Relaxed surfaces of InGa7Sb8 (F-43m)

Miller indices refer to the conventional cell with roughly a = 12.5 Å. A slab's termination, or an adsorbate's site, needn't be the most stable one. Unless it was free, the lattice is the bulk crystal's, which may come from another functional.

A (110) slab with H added as an adsorbate (14 Ga, 1 H, 2 In and 16 Sb atoms), relaxed in RPBE with the first 16 atoms held:
33
Lattice="8.9678 0 0 0 12.6823 0 0 0 21.139" pbc="T T F"
Sb 4.484 7.793 5.67
Sb 0 1.269 5.782
Sb 4.484 1.331 5.825
Sb 0 7.676 5.829
Ga 2.212 2.615 6.539
Ga 6.756 2.615 6.539
Ga 2.246 9.028 6.511
Ga 6.722 9.028 6.511
Ga 0 0 8.235
Ga 4.484 0 8.235
Sb 2.169 4.704 8.235
Sb 6.799 4.704 8.235
Ga 0 6.341 8.235
In 4.484 6.341 8.235
Sb 2.243 11.098 8.235
Sb 6.725 11.098 8.235
Sb 0 1.628 10.425
Sb -0.001 7.967 10.445
Sb 4.483 1.482 10.5
Ga 2.295 3.177 10.524
Ga 6.671 3.176 10.525
Sb 4.482 8.033 10.562
Ga 2.224 9.647 10.577
Ga 6.741 9.644 10.576
Ga 8.967 5.866 12.122
Ga 4.482 5.883 12.164
In 8.959 12.19 12.327
Ga 4.476 12.624 12.748
Sb 2.239 4.555 12.893
Sb 6.725 4.556 12.893
Sb 2.417 10.757 13.02
Sb 6.54 10.754 13.018
H 4.489 0.908 14.006

A (110) slab with H added as an adsorbate (14 Ga, 1 H, 2 In and 16 Sb atoms), relaxed in RPBE with the first 16 atoms held:
33
Lattice="8.9678 0 0 0 12.6823 0 0 0 21.139" pbc="T T F"
Sb 2.358 10.743 5.692
Sb 6.61 10.743 5.692
Sb 2.241 4.507 5.757
Sb 6.726 4.507 5.757
In 0 12.169 6.368
Ga 0 5.827 6.483
Ga 4.484 5.834 6.473
Ga 4.484 12.159 6.477
Sb 4.484 7.978 8.089
Sb 0 1.637 8.235
Sb 4.484 1.585 8.163
Ga 2.242 3.171 8.162
Ga 6.726 3.171 8.162
Sb 0 7.926 8.161
Ga 2.242 9.512 8.162
Ga 6.726 9.512 8.162
Sb 6.725 11.134 10.345
Sb 6.805 4.677 10.432
Sb 2.24 11.142 10.358
Ga 4.488 0.084 10.472
Ga 8.961 0.086 10.508
Sb 2.154 4.555 10.478
Ga 0.055 6.378 10.456
In 4.424 6.401 10.553
Ga 2.24 9.108 12.125
Ga 6.721 9.094 12.103
Ga 6.75 2.603 12.157
Ga 2.196 3.002 12.707
Sb 8.967 7.74 12.829
Sb 0.026 1.268 12.926
Sb 4.445 1.333 12.855
Sb 4.478 7.904 13.046
H 2.232 3.983 13.953

A (110) slab with H added as an adsorbate (14 Ga, 1 H, 2 In and 16 Sb atoms), relaxed in RPBE with the first 16 atoms held:
33
Lattice="8.9678 0 0 0 12.6823 0 0 0 21.139" pbc="T T F"
Sb 4.484 7.793 5.67
Sb 0 1.269 5.782
Sb 4.484 1.331 5.825
Sb 0 7.676 5.829
Ga 2.212 2.615 6.539
Ga 6.756 2.615 6.539
Ga 2.246 9.028 6.511
Ga 6.722 9.028 6.511
Ga 0 0 8.235
Ga 4.484 0 8.235
Sb 2.169 4.704 8.235
Sb 6.799 4.704 8.235
Ga 0 6.341 8.235
In 4.484 6.341 8.235
Sb 2.243 11.098 8.235
Sb 6.725 11.098 8.235
Sb 8.966 1.502 10.487
Sb 4.483 1.603 10.451
Ga 2.177 3.176 10.525
Ga 6.788 3.177 10.525
Sb 0 7.968 10.46
Sb 4.483 8.03 10.548
Ga 2.228 9.642 10.572
Ga 6.737 9.64 10.57
Ga 4.482 5.873 12.136
Ga 8.967 5.872 12.144
Ga 4.481 12.224 12.185
Sb 2.24 4.554 12.892
Sb 6.724 4.554 12.893
In 8.958 12.644 12.933
Sb 2.321 10.788 13
Sb 6.641 10.785 13
H 0.017 1.072 14.297

A (110) slab with H added as an adsorbate (14 Ga, 1 H, 2 In and 16 Sb atoms), relaxed in RPBE with the first 16 atoms held:
33
Lattice="8.9678 0 0 0 12.6823 0 0 0 21.139" pbc="T T F"
Sb 4.484 7.793 5.67
Sb 0 1.269 5.782
Sb 4.484 1.331 5.825
Sb 0 7.676 5.829
Ga 2.212 2.615 6.539
Ga 6.756 2.615 6.539
Ga 2.246 9.028 6.511
Ga 6.722 9.028 6.511
Ga 0 0 8.235
Ga 4.484 0 8.235
Sb 2.169 4.704 8.235
Sb 6.799 4.704 8.235
Ga 0 6.341 8.235
In 4.484 6.341 8.235
Sb 2.243 11.098 8.235
Sb 6.725 11.098 8.235
Sb 0.033 1.654 10.424
Sb 4.45 1.585 10.464
Ga 6.72 3.102 10.458
Sb 0.018 7.934 10.478
Sb 4.464 8.096 10.515
Ga 2.184 9.61 10.535
Ga 2.233 3.27 10.573
Ga 6.791 9.586 10.562
Ga 4.3 6.036 12.166
Ga 4.485 12.181 12.169
In 0.007 12.219 12.317
Sb 6.756 4.945 12.497
Ga 0.212 6.311 12.688
Sb 2.29 4.556 13.014
Sb 2.354 10.791 13.011
Sb 6.62 10.801 13.017
H 6.521 3.964 13.894

A (110) slab (14 Ga, 2 In and 16 Sb atoms), relaxed in RPBE with the first 16 atoms held:
32
Lattice="8.9678 0 0 0 12.6823 0 0 0 21.139" pbc="T T F"
Sb 4.484 7.793 5.67
Sb 0 1.269 5.782
Sb 4.484 1.331 5.825
Sb 0 7.676 5.829
Ga 2.212 2.615 6.539
Ga 6.756 2.615 6.539
Ga 2.246 9.028 6.511
Ga 6.722 9.028 6.511
Ga 0 0 8.235
Ga 4.484 0 8.235
Sb 2.169 4.704 8.235
Sb 6.799 4.704 8.235
Ga 0 6.341 8.235
In 4.484 6.341 8.235
Sb 2.243 11.098 8.235
Sb 6.725 11.098 8.235
Sb 0 1.643 10.416
Sb 4.483 1.588 10.465
Ga 2.243 3.196 10.532
Ga 6.724 3.196 10.532
Sb 0 7.968 10.458
Sb 4.484 8.026 10.56
Ga 2.235 9.585 10.558
Ga 6.733 9.585 10.558
Ga 0 5.88 12.147
Ga 4.483 5.884 12.167
Ga 4.483 12.211 12.211
In 8.966 12.216 12.315
Sb 2.24 4.566 12.905
Sb 6.727 4.566 12.905
Sb 2.354 10.8 13.018
Sb 6.611 10.8 13.018
